Relaxed structures: Cs2PbCl2At2

One point defect at a time was put into Cs2PbCl2At2: At-on-Cl antisite; Pb vacancy; Cl-on-At antisite. The perfect cell has 35 atoms. Its lattice was held, and the atoms relaxed.

A neutral At-on-Cl antisite in Cs2PbCl2At2 (I4/mmm), 35-atom cell, relaxed in r2SCAN:
{"group": "C2/m", "cell": {"a": 18.125, "b": 19.485, "c": 12.816, "beta": 135.0}, "sites": [["At", "2c", 0, 0, 0.5], ["At", "4g", 0, 0.3307, 0], ["At", "8j", 0.1038, 0.1692, 0.3967], ["At", "8j", 0.1986, 0.3312, 0.7989], ["Cl", "2d", 0, 0.5, 0.5], ["Cl", "4i", 0.0958, 0, 0.9053], ["Cl", "4i", 0.107, 0.5, 0.9146], ["Cl", "4i", 0.1938, 0.5, 0.305], ["Cl", "4i", 0.2095, 0, 0.2997], ["Cs", "4g", 0, 0.1269, 0], ["Cs", "8j", 0.0982, 0.373, 0.3994], ["Cs", "8j", 0.2071, 0.1315, 0.8094], ["Pb", "2b", 0, 0.5, 0], ["Pb", "4i", 0.1091, 0, 0.3915], ["Pb", "4i", 0.1978, 0.5, 0.8038]]}

A neutral At-on-Cl antisite in Cs2PbCl2At2 (I4/mmm), 35-atom cell, relaxed in PBEsol:
{"group": "C2/m", "cell": {"a": 17.888, "b": 19.121, "c": 12.648, "beta": 135.0}, "sites": [["At", "2c", 0, 0, 0.5], ["At", "4g", 0, 0.3296, 0], ["At", "8j", 0.1037, 0.1702, 0.3969], ["At", "8j", 0.1984, 0.3302, 0.7991], ["Cl", "2d", 0, 0.5, 0.5], ["Cl", "4i", 0.0952, 0, 0.9058], ["Cl", "4i", 0.109, 0.5, 0.9179], ["Cl", "4i", 0.1931, 0.5, 0.3054], ["Cl", "4i", 0.2107, 0, 0.3009], ["Cs", "4g", 0, 0.1267, 0], ["Cs", "8j", 0.0984, 0.373, 0.3995], ["Cs", "8j", 0.2073, 0.1314, 0.8095], ["Pb", "2b", 0, 0.5, 0], ["Pb", "4i", 0.1092, 0, 0.3914], ["Pb", "4i", 0.1974, 0.5, 0.8039]]}

A neutral Pb vacancy in Cs2PbCl2At2 (I4/mmm), 35-atom cell, spin-polarized, relaxed in r2SCAN:
{"group": "I4/m", "cell": {"a": 12.816, "c": 19.485}, "sites": [["At", "4e", 0, 0, 0.1802], ["At", "16i", 0.0944, 0.3017, 0.3341], ["Cl", "4c", 0, 0.5, 0], ["Cl", "8h", 0.1027, 0.7903, 0], ["Cl", "8h", 0.106, 0.8009, 0.5], ["Cs", "4e", 0, 0, 0.3786], ["Cs", "16i", 0.0968, 0.2841, 0.1204], ["Pb", "8h", 0.1023, 0.3032, 0.5]]}

A neutral Pb vacancy in Cs2PbCl2At2 (I4/mmm), 35-atom cell, spin-polarized, relaxed in PBEsol (doubtful):
{"group": "I4/m", "cell": {"a": 12.648, "c": 19.121}, "sites": [["At", "4e", 0, 0, 0.1763], ["At", "16i", 0.0944, 0.3029, 0.333], ["Cl", "4c", 0, 0.5, 0], ["Cl", "8h", 0.102, 0.7908, 0], ["Cl", "8h", 0.1053, 0.7999, 0.5], ["Cs", "4e", 0, 0, 0.3755], ["Cs", "16i", 0.0964, 0.284, 0.1208], ["Pb", "8h", 0.1014, 0.302, 0.5]]}

A neutral Cl-on-At antisite in Cs2PbCl2At2 (I4/mmm), 35-atom cell, relaxed in r2SCAN:
{"group": "I4", "cell": {"a": 12.816, "c": 19.485}, "sites": [["At", "2a", 0, 0, 0.6318], ["At", "8c", 0.0977, 0.301, 0.4693], ["At", "8c", 0.0997, 0.3003, 0.1312], ["Cl", "2a", 0, 0, 0.9483], ["Cl", "4b", 0, 0.5, 0.3007], ["Cl", "8c", 0.1, 0.7996, 0.8025], ["Cl", "8c", 0.1005, 0.8001, 0.2997], ["Cs", "2a", 0, 0, 0.1643], ["Cs", "2a", 0, 0, 0.427], ["Cs", "8c", 0.0977, 0.292, 0.9271], ["Cs", "8c", 0.0992, 0.2978, 0.6747], ["Pb", "2a", 0, 0, 0.8047], ["Pb", "8c", 0.0985, 0.2997, 0.3011]]}

A neutral Cl-on-At antisite in Cs2PbCl2At2 (I4/mmm), 35-atom cell, relaxed in PBEsol:
{"group": "I4", "cell": {"a": 12.648, "c": 19.121}, "sites": [["At", "2a", 0, 0, 0.631], ["At", "8c", 0.098, 0.3008, 0.4705], ["At", "8c", 0.0997, 0.3008, 0.1302], ["Cl", "2a", 0, 0, 0.9495], ["Cl", "4b", 0, 0.5, 0.3009], ["Cl", "8c", 0.1001, 0.7996, 0.8025], ["Cl", "8c", 0.1006, 0.8003, 0.2995], ["Cs", "2a", 0, 0, 0.1647], ["Cs", "2a", 0, 0, 0.4269], ["Cs", "8c", 0.0982, 0.2934, 0.9271], ["Cs", "8c", 0.0992, 0.2977, 0.6747], ["Pb", "2a", 0, 0, 0.8051], ["Pb", "8c", 0.0988, 0.2998, 0.301]]}
